Relaxed structures: I41/amd YSi2(101) on P-1 HfZrO4(110) [baddeleyite (110)]

4 cells of YSi2(101) on 3 of HfZrO4(110), with [13-1] along [1-11]; the film is strained by +0.7% and −4.5% in the plane and +2.7% along its normal. The learned potential PET-MAD placed the film on the substrate, for up to three pairs of terminations. DFT then relaxed up to 6 Å on each side of the interface, with the rest of the substrate held and the rest of the film rigid, and the same atoms of each slab alone.

The strained slab of I41/amd YSi2(101) alone (64 Si and 32 Y atoms), relaxed in r2SCAN+rVV10:
96
Lattice="6.1154 7.2366 0 -9.7685 7.2366 0 0 0 28" pbc="T T F"
Y 0.256 2.631 7.014
Y -5.541 9.868 7.014
Y -1.571 9.867 7.014
Y 2.4 9.867 7.014
Si -7.541 7.794 7.218
Si -3.57 7.794 7.218
Si 0.401 7.794 7.217
Si 4.372 7.795 7.217
Si -3.667 5.526 7.773
Si 0.305 5.527 7.777
Si 4.276 5.527 7.775
Si -1.522 12.763 7.772
Si -5.661 4.373 8.282
Si -1.691 4.373 8.281
Si 2.281 4.373 8.28
Si -3.516 11.61 8.281
Si -1.746 2.123 9.022
Si -7.543 9.36 9.022
Si -3.572 9.359 9.022
Si 0.399 9.359 9.022
Y -9.568 7.115 9.615
Y -5.596 7.115 9.615
Y -1.625 7.115 9.616
Y 2.345 7.115 9.616
Y -3.703 3.787 10.586
Y 0.269 3.787 10.586
Y -5.528 11.025 10.586
Y -1.558 11.023 10.585
Si -1.741 1.526 11.241
Si -7.538 8.763 11.241
Si -3.568 8.763 11.241
Si 0.403 8.763 11.241
Si -7.623 6.54 11.871
Si -3.652 6.54 11.871
Si 0.319 6.54 11.871
Si 4.29 6.54 11.871
Si -5.644 5.425 12.22
Si -1.673 5.425 12.22
Si 2.298 5.425 12.22
Si -3.499 12.661 12.22
Si -1.725 3.181 12.868
Si 2.246 3.181 12.868
Si -3.551 10.417 12.868
Si 0.42 10.417 12.868
Y 0.212 0.939 13.515
Y -5.586 8.176 13.515
Y -1.615 8.176 13.515
Y 2.356 8.176 13.515
Y -3.686 4.804 14.479
Y 0.285 4.804 14.479
Y -5.512 12.041 14.479
Y -1.541 12.041 14.479
Si -1.751 2.562 15.123
Si -7.548 9.798 15.123
Si -3.577 9.798 15.123
Si 0.394 9.798 15.123
Si -7.599 7.556 15.774
Si -3.628 7.556 15.774
Si 0.343 7.556 15.774
Si 4.314 7.556 15.774
Si -5.622 6.414 16.138
Si -1.651 6.414 16.138
Si 2.32 6.414 16.138
Si -3.478 13.65 16.138
Si -1.708 4.195 16.752
Si 2.263 4.195 16.752
Si -3.535 11.432 16.752
Si 0.436 11.432 16.752
Y 0.228 1.937 17.384
Y -5.57 9.174 17.384
Y -1.599 9.174 17.384
Y 2.372 9.174 17.384
Y -7.646 5.872 18.398
Y -3.675 5.872 18.398
Y 0.296 5.872 18.398
Y 4.267 5.872 18.398
Si -1.734 3.631 18.982
Si 2.237 3.631 18.982
Si -3.56 10.868 18.982
Si 0.41 10.868 18.982
Si -1.778 1.376 19.696
Si -7.576 8.613 19.696
Si -3.605 8.613 19.696
Si 0.366 8.613 19.696
Si -9.57 7.462 20.171
Si -5.599 7.462 20.171
Si -1.628 7.462 20.171
Si 2.343 7.462 20.171
Si -5.709 5.198 20.775
Si -1.738 5.198 20.775
Si 2.233 5.198 20.775
Si -3.564 12.435 20.775
Y -3.734 3.133 20.986
Y 0.237 3.133 20.986
Y -5.561 10.369 20.986
Y -1.59 10.369 20.986

The interface (30 Hf, 120 O, 64 Si, 32 Y and 30 Zr atoms), relaxed in r2SCAN+rVV10:
276
Lattice="6.1154 7.2366 0 -9.7685 7.2366 0 0 0 48" pbc="T T F"
O -2.73 4.171 7.452
O 2.565 4.171 7.452
O -5.51 4.26 7.501
O -0.215 4.26 7.501
O -1.909 11.407 7.452
O -4.689 11.496 7.501
O -8.31 7.136 7.578
O -3.016 7.136 7.578
O 2.279 7.136 7.578
Zr -1.393 2.577 7.814
O -5.727 7.72 7.781
O -0.432 7.72 7.781
O 4.862 7.72 7.781
Zr -5.867 9.813 7.814
Zr -0.573 9.813 7.814
Hf -6.779 5.886 7.962
Hf -1.485 5.886 7.962
Hf 3.81 5.886 7.962
O 0.282 2.271 8.934
O -4.192 9.508 8.934
O 1.103 9.508 8.934
Hf -4.044 4.072 9.078
Hf 1.251 4.072 9.078
Hf -3.223 11.308 9.078
Zr -9.341 7.468 9.214
Zr -4.046 7.468 9.214
Zr 1.249 7.468 9.214
O -2.39 2.699 9.468
O -5.312 5.776 9.536
O -0.017 5.776 9.536
O -6.864 9.935 9.468
O -1.569 9.935 9.468
O -4.491 13.013 9.536
O -2.643 5.686 9.649
O 2.652 5.686 9.649
O -1.822 12.922 9.649
O -8.157 7.901 11.005
O -2.862 7.901 11.005
O 2.433 7.901 11.005
O -5.516 7.989 11.075
O -0.221 7.989 11.075
O 5.073 7.989 11.075
O -4.043 3.63 11.155
O 1.252 3.63 11.155
O -3.222 10.866 11.155
Zr -6.701 6.223 11.317
Zr -1.407 6.223 11.317
Zr 3.888 6.223 11.317
Hf -2.334 2.382 11.505
Hf -6.808 9.619 11.505
Hf -1.513 9.619 11.505
O -1.405 4.187 11.75
O -5.879 11.424 11.75
O -0.585 11.423 11.75
O -4.956 5.944 12.473
O 0.339 5.944 12.473
O -4.135 13.181 12.473
Hf 0.399 0.52 12.784
Hf -4.075 7.757 12.784
Hf 1.22 7.757 12.784
Zr -4.963 3.945 12.971
Zr 0.331 3.945 12.971
Zr -4.143 11.182 12.971
O -7.617 6.556 13.091
O -2.322 6.556 13.091
O 2.972 6.556 13.091
O -0.898 2.16 13.187
O 1.75 2.221 13.236
O -5.372 9.397 13.187
O -0.077 9.397 13.187
O -2.724 9.458 13.236
O 2.571 9.458 13.236
O -3.684 4.405 14.641
O 1.611 4.405 14.641
O -2.863 11.642 14.641
O -1.036 4.466 14.689
O -5.509 11.703 14.689
O -0.215 11.703 14.689
O -9.38 7.307 14.785
O -4.085 7.307 14.785
O 1.209 7.307 14.785
Zr -2.265 2.681 14.905
Zr -6.739 9.918 14.905
Zr -1.444 9.918 14.905
Hf -7.627 6.106 15.092
Hf -2.332 6.106 15.092
Hf 2.962 6.106 15.092
O -6.746 7.919 15.403
O -1.452 7.919 15.403
O 3.843 7.919 15.403
O -0.495 2.428 16.097
O -4.969 9.664 16.097
O 0.326 9.664 16.097
Hf -4.909 4.24 16.408
Hf 0.386 4.24 16.408
Hf -4.088 11.477 16.408
Zr -0.503 0.428 16.595
Zr -4.976 7.665 16.595
Zr 0.318 7.665 16.595
O -3.156 3.039 16.716
O 2.139 3.039 16.716
O -2.335 10.276 16.716
O -6.206 5.88 16.811
O -0.911 5.88 16.811
O 4.384 5.88 16.811
O -3.557 5.941 16.86
O 1.737 5.941 16.86
O -2.737 13.178 16.86
O -8.992 8.125 18.265
O -3.697 8.125 18.265
O 1.598 8.125 18.265
O -6.343 8.186 18.313
O -1.049 8.186 18.313
O 4.246 8.186 18.313
O -4.919 3.791 18.409
O 0.376 3.791 18.409
O -4.098 11.027 18.409
Zr -7.572 6.401 18.529
Zr -2.278 6.401 18.529
Zr 3.017 6.401 18.529
Hf -3.166 2.589 18.716
Hf 2.128 2.589 18.716
Hf -2.346 9.826 18.716
O -2.285 4.402 19.027
O 3.009 4.402 19.027
O -1.465 11.639 19.027
O -5.779 6.144 19.684
O 4.828 6.136 19.706
O -0.494 6.151 19.685
Hf 0.388 7.948 20.038
Hf -4.921 7.955 20.042
Hf -0.414 0.699 20.058
Zr -0.516 4.143 20.18
Zr -4.987 11.377 20.209
Zr 0.31 11.39 20.187
O -3.157 6.788 20.35
O -1.744 2.34 20.422
O -8.403 6.798 20.422
O 2.177 6.799 20.369
O -6.222 9.597 20.424
O -0.919 9.616 20.426
O 0.908 2.416 20.508
O -3.567 9.672 20.491
O 1.735 9.668 20.484
O 0.753 4.706 21.731
O -4.488 4.629 21.816
O -1.896 4.681 21.881
O 3.436 4.692 21.89
O -3.671 11.846 21.917
O -1.053 11.983 21.929
O 0.387 7.551 22.027
Zr -3.069 2.875 22.105
O -4.962 7.468 22.059
O 5.675 7.464 22.084
Zr -2.255 10.152 22.13
Zr 2.187 2.885 22.192
Hf -3.179 6.329 22.369
Hf 2.085 6.303 22.406
Hf -8.476 6.333 22.505
O -2.266 8.138 22.617
O 3.004 8.133 22.739
O -7.628 8.153 22.922
O -1.206 2.598 23.158
O -5.709 9.81 23.169
O -0.462 9.895 23.243
Hf -5.702 4.487 23.498
Hf -0.441 4.487 23.477
Hf -5 11.673 23.536
O 1.513 3.776 23.846
Zr 4.719 7.833 23.834
Zr -0.574 7.882 23.833
O -3.954 3.298 23.93
Zr -5.747 7.85 23.916
O -1.742 6.054 24.015
O -3.161 10.406 24.011
O 3.51 6.041 24.09
O -4.37 6.14 24.14
O 0.783 6.254 24.118
O -6.944 6.013 24.206
O -3.72 13.342 24.225
Si -2.806 9.303 25.324
Si 1.596 10.3 25.588
Si -0.738 3.119 25.832
Si -6.195 10.304 25.844
Y 1.668 5.177 25.887
Y -2.799 5.665 26.003
Y -6.531 5.447 26.489
Y -4.389 12.789 26.458
Si -2.511 10.864 27.206
Y -0.44 9.018 27.311
Y 1.352 1.693 27.444
Y -4.539 8.826 27.534
Y 3.505 8.963 27.466
Si -4.532 3.876 27.853
Si -0.577 3.916 27.965
Si -6.379 11.083 28.008
Si -0.533 6.212 28.14
Si 3.408 6.121 28.507
Si -2.401 13.122 28.526
Si -4.496 6.086 28.575
Si 5.459 7.211 28.936
Si -2.462 7.306 28.914
Si 1.418 7.276 28.867
Si -6.553 7.153 28.958
Si -2.435 9.652 29.401
Si -0.631 2.25 29.579
Si -6.482 9.416 29.618
Si 1.53 9.504 29.577
Y -2.549 4.512 30.218
Y 1.4 4.516 30.212
Y -4.421 11.7 30.249
Y -0.412 11.712 30.283
Y -0.51 7.846 31.137
Y -8.457 7.799 31.19
Y -4.455 7.822 31.18
Y 3.476 7.817 31.167
Si -0.595 2.834 31.818
Si -6.393 10.071 31.818
Si -2.422 10.071 31.818
Si 1.549 10.071 31.818
Si -4.516 5.077 32.469
Si -0.545 5.077 32.469
Si 3.426 5.077 32.469
Si -2.371 12.313 32.469
Si -6.492 6.219 32.833
Si -2.521 6.219 32.833
Si 1.45 6.219 32.833
Si -4.348 13.455 32.833
Si -0.643 1.226 33.481
Si -6.441 8.462 33.481
Si -2.469 8.462 33.481
Si 1.501 8.462 33.481
Y -2.58 3.467 34.127
Y 1.391 3.467 34.127
Y -4.406 10.704 34.127
Y -0.435 10.704 34.127
Y -8.451 6.839 35.092
Y -4.48 6.839 35.092
Y -0.509 6.839 35.092
Y 3.462 6.839 35.092
Si -0.622 1.801 35.742
Si -6.419 9.038 35.742
Si -2.448 9.038 35.742
Si 1.523 9.038 35.742
Si -4.535 4.029 36.396
Si -0.564 4.029 36.396
Si -6.361 11.265 36.396
Si -2.39 11.265 36.396
Si -6.511 5.19 36.706
Si -2.54 5.19 36.706
Si 1.431 5.19 36.706
Si -4.367 12.427 36.706
Si -6.446 7.405 37.419
Si -2.475 7.405 37.419
Si 1.496 7.405 37.419
Si 5.467 7.405 37.419
Y -2.597 2.322 37.983
Y 1.374 2.322 37.983
Y -4.423 9.558 37.983
Y -0.452 9.558 37.983
Y -4.492 5.688 39.001
Y -0.521 5.687 39.001
Y 3.45 5.687 39.001
Y -2.347 12.924 39.001
Si -0.638 0.576 39.717
Si -6.436 7.812 39.717
Si -2.465 7.812 39.717
Si 1.506 7.812 39.717
Si -0.596 2.85 40.241
Si -6.393 10.086 40.241
Si -2.422 10.086 40.241
Si 1.549 10.086 40.241
Si -2.573 4.033 40.604
Si 1.398 4.033 40.604
Si -4.4 11.27 40.604
Si -0.429 11.27 40.604

The strained slab of I41/amd YSi2(101) alone (64 Si and 32 Y atoms), relaxed in r2SCAN+rVV10:
96
Lattice="6.1154 7.2366 0 -9.7685 7.2366 0 0 0 28" pbc="T T F"
Si -0.558 3.007 6.572
Si -6.355 10.244 6.572
Si -2.384 10.244 6.572
Si 1.587 10.244 6.572
Y -6.495 5.084 7.295
Y -2.524 5.084 7.295
Y 1.447 5.084 7.295
Y -4.351 12.32 7.295
Y -8.368 8.766 8.244
Y -4.397 8.766 8.244
Y -0.426 8.766 8.244
Y 3.545 8.766 8.244
Si -4.529 3.63 8.797
Si -0.558 3.63 8.797
Si -6.356 10.867 8.797
Si -2.385 10.867 8.797
Si -4.467 5.887 9.343
Si -0.497 5.887 9.343
Si 3.475 5.887 9.343
Si -2.323 13.124 9.343
Si -6.445 7.026 9.704
Si -2.474 7.026 9.704
Si 1.497 7.026 9.704
Si 5.468 7.026 9.704
Si -0.579 2.004 10.439
Si -6.376 9.24 10.439
Si -2.405 9.24 10.439
Si 1.565 9.24 10.439
Y -2.518 4.301 11.06
Y 1.453 4.301 11.06
Y -4.344 11.538 11.06
Y -0.373 11.538 11.06
Y -8.392 7.585 11.961
Y -4.421 7.585 11.961
Y -0.45 7.585 11.961
Y 3.521 7.584 11.961
Si -0.542 2.657 12.653
Si -6.34 9.893 12.653
Si -2.369 9.893 12.653
Si 1.602 9.893 12.653
Si -4.463 4.899 13.304
Si -0.492 4.899 13.304
Si 3.479 4.899 13.304
Si -2.318 12.136 13.304
Si -6.439 6.041 13.668
Si -2.468 6.041 13.668
Si 1.503 6.041 13.668
Si -4.295 13.278 13.668
Si -0.59 1.048 14.316
Si -6.388 8.285 14.316
Si -2.417 8.285 14.316
Si 1.554 8.285 14.316
Y -2.527 3.29 14.962
Y 1.444 3.29 14.962
Y -4.353 10.526 14.962
Y -0.382 10.526 14.962
Y -8.398 6.662 15.926
Y -4.427 6.662 15.926
Y -0.456 6.662 15.926
Y 3.515 6.662 15.926
Si -0.569 1.624 16.577
Si -6.366 8.86 16.577
Si -2.395 8.86 16.577
Si 1.576 8.86 16.577
Si -4.482 3.851 17.231
Si -0.511 3.851 17.231
Si -6.308 11.088 17.231
Si -2.337 11.088 17.231
Si -6.458 5.013 17.541
Si -2.487 5.013 17.541
Si 1.484 5.013 17.541
Si -4.314 12.25 17.541
Si -6.393 7.227 18.254
Si -2.422 7.227 18.254
Si 1.549 7.227 18.254
Si 5.52 7.227 18.254
Y -2.544 2.144 18.818
Y 1.427 2.144 18.818
Y -4.37 9.381 18.818
Y -0.4 9.381 18.818
Y -4.438 5.51 19.835
Y -0.468 5.51 19.835
Y 3.503 5.51 19.835
Y -2.294 12.747 19.835
Si -6.383 7.635 20.551
Si -2.412 7.635 20.551
Si 1.559 7.635 20.551
Si 5.53 7.635 20.551
Si -0.543 2.672 21.076
Si -6.34 9.909 21.076
Si -2.369 9.909 21.076
Si 1.602 9.909 21.076
Si -2.52 3.856 21.439
Si 1.451 3.856 21.439
Si -4.347 11.092 21.439
Si -0.376 11.092 21.439

The interface (30 Hf, 120 O, 64 Si, 32 Y and 30 Zr atoms), relaxed in r2SCAN+rVV10:
276
Lattice="6.1154 7.2366 0 -9.7685 7.2366 0 0 0 48" pbc="T T F"
O -2.73 4.171 7.31
O 2.565 4.171 7.31
O -1.909 11.407 7.31
O -5.51 4.26 7.359
O -0.215 4.26 7.359
O -8.31 7.136 7.436
O -3.016 7.136 7.436
O 2.279 7.136 7.436
O -4.689 11.496 7.359
O -5.727 7.72 7.639
O -0.432 7.72 7.639
O 4.862 7.72 7.639
Zr -1.393 2.577 7.672
Zr -5.867 9.813 7.672
Zr -0.573 9.813 7.672
Hf -6.779 5.886 7.82
Hf -1.485 5.886 7.82
Hf 3.81 5.886 7.82
O 0.282 2.271 8.793
O -4.192 9.508 8.793
O 1.103 9.508 8.793
Hf -4.044 4.072 8.936
Hf 1.251 4.072 8.936
Hf -3.223 11.308 8.936
Zr -9.341 7.468 9.072
Zr -4.046 7.468 9.072
Zr 1.249 7.468 9.072
O -2.39 2.699 9.326
O -6.864 9.935 9.326
O -1.569 9.935 9.326
O -5.312 5.776 9.394
O -0.017 5.776 9.394
O -4.491 13.013 9.394
O -2.643 5.686 9.507
O 2.652 5.686 9.507
O -1.822 12.922 9.507
O -8.157 7.901 10.864
O -2.862 7.901 10.864
O 2.433 7.901 10.864
O -5.516 7.989 10.934
O -0.221 7.989 10.934
O 5.073 7.989 10.934
O -4.043 3.63 11.014
O 1.252 3.63 11.014
O -3.222 10.866 11.014
Zr -6.701 6.223 11.176
Zr -1.407 6.223 11.176
Zr 3.888 6.223 11.176
Hf -2.334 2.382 11.363
Hf -6.808 9.619 11.363
Hf -1.513 9.619 11.363
O -1.405 4.187 11.609
O -5.879 11.424 11.609
O -0.585 11.423 11.609
O -4.956 5.944 12.332
O 0.339 5.944 12.332
O -4.135 13.181 12.332
Hf 0.399 0.52 12.643
Hf -4.075 7.757 12.643
Hf 1.22 7.757 12.643
Zr -4.963 3.945 12.829
Zr 0.331 3.945 12.829
Zr -4.143 11.182 12.829
O -7.617 6.556 12.95
O -2.322 6.556 12.95
O 2.972 6.556 12.95
O -0.898 2.16 13.045
O -5.372 9.397 13.045
O -0.077 9.397 13.045
O 1.75 2.221 13.094
O -2.724 9.458 13.094
O 2.571 9.458 13.094
O -3.684 4.405 14.499
O 1.611 4.405 14.499
O -1.036 4.466 14.548
O -2.863 11.642 14.499
O -5.509 11.703 14.548
O -0.215 11.703 14.548
O -9.38 7.307 14.643
O -4.085 7.307 14.643
O 1.209 7.307 14.643
Zr -2.265 2.681 14.764
Zr -6.739 9.918 14.764
Zr -1.444 9.918 14.764
Hf -7.627 6.106 14.951
Hf -2.332 6.106 14.951
Hf 2.962 6.106 14.951
O -6.746 7.919 15.262
O -1.452 7.919 15.262
O 3.843 7.919 15.262
O -0.495 2.428 15.956
O -4.969 9.664 15.956
O 0.326 9.664 15.956
Hf -4.909 4.24 16.267
Hf 0.386 4.24 16.267
Hf -4.088 11.477 16.267
Zr -0.503 0.428 16.454
Zr -4.976 7.665 16.454
Zr 0.318 7.665 16.454
O -3.156 3.039 16.574
O 2.139 3.039 16.574
O -2.335 10.276 16.574
O -6.206 5.88 16.67
O -3.557 5.941 16.718
O -0.911 5.88 16.67
O 1.737 5.941 16.718
O 4.384 5.88 16.67
O -2.737 13.178 16.718
O -8.992 8.125 18.123
O -3.697 8.125 18.123
O 1.598 8.125 18.123
O -6.343 8.186 18.172
O -1.049 8.186 18.172
O 4.246 8.186 18.172
O -4.919 3.791 18.267
O 0.376 3.791 18.267
O -4.098 11.027 18.267
Zr -7.572 6.401 18.388
Zr -2.278 6.401 18.388
Zr 3.017 6.401 18.388
Hf -3.166 2.589 18.575
Hf 2.128 2.589 18.575
Hf -2.346 9.826 18.575
O -2.285 4.402 18.886
O 3.009 4.402 18.886
O -1.465 11.639 18.886
O -5.794 6.141 19.573
O -0.488 6.145 19.578
O 4.796 6.142 19.57
Hf -0.438 0.717 19.885
Hf -4.901 7.945 19.877
Hf 0.388 7.961 19.885
Zr -0.519 4.152 20.077
Zr -4.982 11.385 20.062
Zr 0.299 11.376 20.059
O -8.472 6.754 20.209
O -3.147 6.763 20.224
O 2.148 6.783 20.221
O -1.757 2.371 20.313
O 0.903 2.437 20.33
O -6.212 9.601 20.283
O -0.933 9.596 20.303
O -3.558 9.67 20.346
O 1.739 9.681 20.354
O -4.551 4.598 21.745
O 3.415 4.67 21.75
O 0.769 4.583 21.778
O -1.88 4.677 21.785
O -3.713 11.822 21.765
O -1.086 11.901 21.753
O -4.914 7.576 21.867
O 0.377 7.59 21.885
O 5.645 7.581 21.881
Zr -3.058 2.914 22.024
Zr 2.221 2.885 21.957
Zr -2.284 10.111 22.022
Hf -8.532 6.319 22.273
Hf -3.188 6.318 22.303
Hf 2.093 6.331 22.27
O -7.607 8.142 22.494
O -2.294 8.142 22.58
O 2.955 8.201 22.614
O -1.266 2.645 23.196
O -5.798 9.848 23.166
O -0.516 9.896 23.196
Hf -5.806 4.532 23.397
Hf -4.999 11.75 23.436
Hf -0.418 4.503 23.516
Zr -5.874 7.791 23.614
Zr -0.523 7.783 23.669
Zr 4.715 7.784 23.678
O -7.068 6.074 23.808
O 3.521 6.095 23.803
O 1.508 3.334 23.876
O -3.922 3.54 23.941
O -1.716 6.064 23.866
O -4.539 6.2 23.885
O 0.817 6.194 23.897
O -3.329 10.425 23.874
O -3.716 13.411 23.908
Si 2.029 2.586 25.329
Si -3.624 9.721 25.409
Si -3.841 3.405 25.623
Si -1.909 2.162 26.121
Si 0.239 9.435 26.05
Si -5.67 10.796 26.226
Si 0.026 3.533 26.313
Si -1.699 10.73 26.424
Si -3.805 5.606 26.726
Si -7.76 5.791 26.806
Si 0.154 5.767 26.881
Si 4.135 5.801 26.895
Y -5.716 7.879 27.489
Y 0.003 0.618 27.602
Y -1.792 7.837 27.574
Y 2.169 7.856 27.681
Y 2.124 4.053 28.538
Y -1.836 3.97 28.605
Y 0.25 11.195 28.574
Y -3.688 11.265 28.576
Si -3.838 6.078 29.016
Si -7.77 6.164 29.148
Si 0.143 6.176 29.195
Si 4.134 6.183 29.194
Si -3.759 8.336 29.688
Si -7.682 8.435 29.679
Si 0.194 8.411 29.833
Si 4.207 8.409 29.86
Si 0.099 2.291 30.142
Si -5.697 9.534 30.128
Si 2.202 9.552 30.132
Si -1.811 9.524 30.157
Si 0.147 4.514 30.81
Si -3.83 4.56 30.803
Si -5.645 11.756 30.813
Si -1.658 11.769 30.794
Y -5.758 6.786 31.441
Y -1.787 6.786 31.441
Y 2.184 6.786 31.441
Y -3.614 14.022 31.441
Y -1.861 2.921 32.406
Y 2.11 2.921 32.406
Y -3.687 10.158 32.406
Y 0.284 10.158 32.406
Si -3.796 5.163 33.049
Si 0.175 5.163 33.049
Si 4.146 5.163 33.049
Si -1.651 12.4 33.049
Si -7.716 7.406 33.701
Si -3.745 7.406 33.701
Si 0.226 7.406 33.701
Si 4.197 7.406 33.701
Si 0.076 1.311 34.064
Si -5.722 8.548 34.064
Si -1.751 8.548 34.064
Si 2.22 8.548 34.064
Si -3.843 3.555 34.712
Si 0.128 3.555 34.712
Si -5.67 10.792 34.712
Si -1.699 10.792 34.712
Y -5.78 5.797 35.359
Y -1.809 5.797 35.359
Y 2.162 5.797 35.359
Y -3.636 13.033 35.359
Y -1.876 1.884 36.292
Y -7.674 9.121 36.292
Y -3.703 9.121 36.292
Y 0.268 9.121 36.292
Si -3.818 4.134 36.946
Si 0.153 4.134 36.946
Si -5.645 11.371 36.946
Si -1.674 11.371 36.946
Si -7.728 6.347 37.63
Si -3.757 6.347 37.63
Si 0.214 6.347 37.63
Si 4.185 6.347 37.63
Si 0.066 0.255 37.939
Si -5.731 7.492 37.939
Si -1.76 7.492 37.939
Si 2.211 7.492 37.939
Si 0.129 2.494 38.573
Si -5.669 9.73 38.573
Si -1.698 9.73 38.573
Si 2.273 9.73 38.573
Y -5.795 4.644 39.199
Y -1.824 4.644 39.199
Y 2.147 4.644 39.199
Y -3.65 11.88 39.199
Y -7.672 8.219 40.063
Y -3.701 8.219 40.063
Y 0.27 8.219 40.063
Y 4.241 8.219 40.063
Si -3.839 3.053 40.808
Si 0.132 3.053 40.808
Si -5.666 10.29 40.808
Si -1.695 10.29 40.808

The strained slab of I41/amd YSi2(101) alone (64 Si and 32 Y atoms), relaxed in r2SCAN+rVV10:
96
Lattice="6.1154 7.2366 0 -9.7685 7.2366 0 0 0 28" pbc="T T F"
Si -1.846 2.353 6.557
Si -7.644 9.589 6.556
Si -3.673 9.589 6.557
Si 0.298 9.589 6.557
Si -3.822 3.556 6.894
Si 0.149 3.556 6.894
Si -5.648 10.793 6.894
Si -1.677 10.793 6.894
Si -7.735 5.804 7.48
Si -3.764 5.804 7.48
Si 0.207 5.804 7.48
Si 4.178 5.804 7.48
Y 0.074 0.688 8.205
Y -5.724 7.925 8.205
Y -1.753 7.925 8.205
Y 2.218 7.925 8.205
Y -1.826 4.066 9.2
Y 2.145 4.066 9.2
Y -3.653 11.302 9.201
Y 0.318 11.302 9.2
Si -7.756 6.215 9.784
Si -3.785 6.215 9.784
Si 0.186 6.215 9.784
Si 4.157 6.215 9.784
Si -7.682 8.449 10.419
Si -3.711 8.449 10.419
Si 0.26 8.449 10.419
Si 4.231 8.449 10.419
Si 0.102 2.349 10.765
Si -5.696 9.585 10.765
Si -1.725 9.585 10.765
Si 2.246 9.585 10.765
Si -3.787 4.579 11.431
Si 0.184 4.578 11.431
Si -5.613 11.815 11.431
Si -1.642 11.815 11.431
Y -5.73 6.805 12.073
Y -1.759 6.805 12.073
Y 2.212 6.805 12.073
Y -3.586 14.042 12.073
Y -1.832 2.941 13.037
Y 2.138 2.941 13.037
Y -3.659 10.177 13.037
Y 0.312 10.177 13.037
Si -3.767 5.183 13.681
Si 0.204 5.183 13.681
Si 4.175 5.183 13.681
Si -1.623 12.42 13.681
Si -7.688 7.426 14.332
Si -3.717 7.426 14.332
Si 0.254 7.426 14.332
Si 4.225 7.426 14.332
Si 0.104 1.331 14.696
Si -5.693 8.567 14.696
Si -1.722 8.567 14.696
Si 2.248 8.567 14.696
Si -3.815 3.575 15.344
Si 0.156 3.575 15.344
Si -5.642 10.811 15.344
Si -1.671 10.811 15.344
Y -5.752 5.816 15.99
Y -1.781 5.816 15.99
Y 2.19 5.816 15.99
Y -3.607 13.053 15.99
Y -1.848 1.903 16.923
Y -7.646 9.14 16.923
Y -3.675 9.14 16.923
Y 0.296 9.14 16.923
Si -3.79 4.154 17.577
Si 0.181 4.154 17.577
Si -5.617 11.39 17.577
Si -1.646 11.39 17.577
Si -7.699 6.366 18.261
Si -3.729 6.366 18.261
Si 0.242 6.366 18.261
Si 4.213 6.366 18.261
Si 0.095 0.275 18.57
Si -5.703 7.511 18.57
Si -1.732 7.511 18.57
Si 2.239 7.511 18.57
Si 0.157 2.513 19.204
Si -5.641 9.75 19.204
Si -1.67 9.75 19.204
Si 2.301 9.75 19.204
Y -5.766 4.663 19.83
Y -1.795 4.663 19.83
Y 2.176 4.663 19.83
Y -3.622 11.9 19.83
Y -7.644 8.239 20.694
Y -3.673 8.239 20.694
Y 0.298 8.239 20.694
Y 4.269 8.239 20.694
Si -3.811 3.073 21.439
Si 0.16 3.073 21.439
Si -5.638 10.309 21.439
Si -1.667 10.309 21.439
